Relaxed crystal structures

LaNiO3 (P21/c), relaxed in r2SCAN:
{"group": "P2_1/a", "cell": {"a": 5.571, "b": 5.617, "c": 8.591, "beta": 99.38}, "sites": [["La", "4e", 0.7119, -0.001, 0.3482], ["Ni", "4e", 0.2393, 0.1207, 0.0078], ["O", "4e", 0.9255, 0.1312, 0.1186], ["O", "4e", 0.9052, 0.6325, 0.1201], ["O", "4e", 0.0048, 0.2499, 0.4991]]}

LaNiO3 (P21/m), relaxed in HSE06:
{"group": "P2_1/m", "cell": {"a": 5.552, "b": 5.617, "c": 8.61, "beta": 99.93}, "sites": [["La", "2e", 0.053, 0.25, 0.6512], ["La", "2e", 0.4732, 0.25, 0.3511], ["Ni", "2a", 0, 0, 0], ["Ni", "2e", 0.5081, 0.25, 0.9926], ["O", "2e", 0.1699, 0.25, 0.11], ["O", "2e", 0.8293, 0.25, 0.8847], ["O", "4f", 0.2465, 0.0003, 0.4919], ["O", "4f", 0.3393, 0.5017, 0.8754]]}

LaNiO3 (Pbcm), relaxed in r2SCAN:
{"group": "Pbcm", "cell": {"a": 4.014, "b": 12.711, "c": 5.438}, "sites": [["La", "4d", 0.2359, 0.0869, 0.25], ["Ni", "4d", 0.5928, 0.1723, 0.75], ["O", "4c", 0.3927, 0.25, 0], ["O", "8e", 0.7479, 0.0841, 0.519]]}

LaNiO3 (P63/mmc), relaxed in r2SCAN:
{"group": "P6_3/mmc", "cell": {"a": 5.375, "c": 9.027}, "sites": [["La", "2a", 0, 0, 0], ["La", "2c", "1/3", "2/3", 0.25], ["Ni", "4f", "1/3", "2/3", 0.6181], ["O", "6g", 0.5, 0, 0], ["O", "6h", 0.8315, 0.663, 0.25]]}

LaCoO3 (P63/mmc), no spin, relaxed in r2SCAN:
{"group": "P6_3/mmc", "cell": {"a": 5.34, "c": 9.017}, "sites": [["La", "2a", 0, 0, 0], ["La", "2c", "1/3", "2/3", 0.25], ["Co", "4f", "1/3", "2/3", 0.6178], ["O", "6g", 0.5, 0, 0], ["O", "6h", 0.8264, 0.6528, 0.25]]}

LaCoO3 (R-3c), no spin, relaxed in r2SCAN:
{"group": "R-3c", "cell": {"a": 5.423, "c": 12.972}, "sites": [["La", "6a", 0, 0, 0.25], ["Co", "6b", 0, 0, 0], ["O", "18e", 0.4447, 0, 0.25]]}

LaNiO3 (P-62c), relaxed in r2SCAN:
{"group": "P-62c", "cell": {"a": 5.437, "c": 8.958}, "sites": [["La", "2a", 0, 0, 0], ["La", "2c", "1/3", "2/3", 0.25], ["Ni", "4f", "1/3", "2/3", 0.6163], ["O", "6g", 0.445, 0, 0], ["O", "6h", 0.3427, 0.2149, 0.25]]}

LaNiO3 (R-3), relaxed in r2SCAN:
{"group": "R-3", "cell": {"a": 5.45, "c": 26.833}, "sites": [["La", "6c", 0, 0, 0.1269], ["La", "6c", 0, 0, 0.2899], ["Ni", "3a", 0, 0, 0], ["Ni", "3b", 0, 0, 0.5], ["Ni", "6c", 0, 0, 0.4101], ["O", "18f", 0.2216, 0.3184, 0.0403], ["O", "18f", 0.4554, 0.9902, 0.1266]]}

LaNiO3 (P21/m), relaxed in r2SCAN:
{"group": "P2_1/m", "cell": {"a": 3.293, "b": 7.308, "c": 5.037, "beta": 103.73}, "sites": [["La", "2e", 0.2798, 0.25, 0.5019], ["Ni", "2a", 0, 0, 0], ["O", "2e", 0.9361, 0.25, 0.8764], ["O", "4f", 0.3289, 0.5463, 0.7411]]}
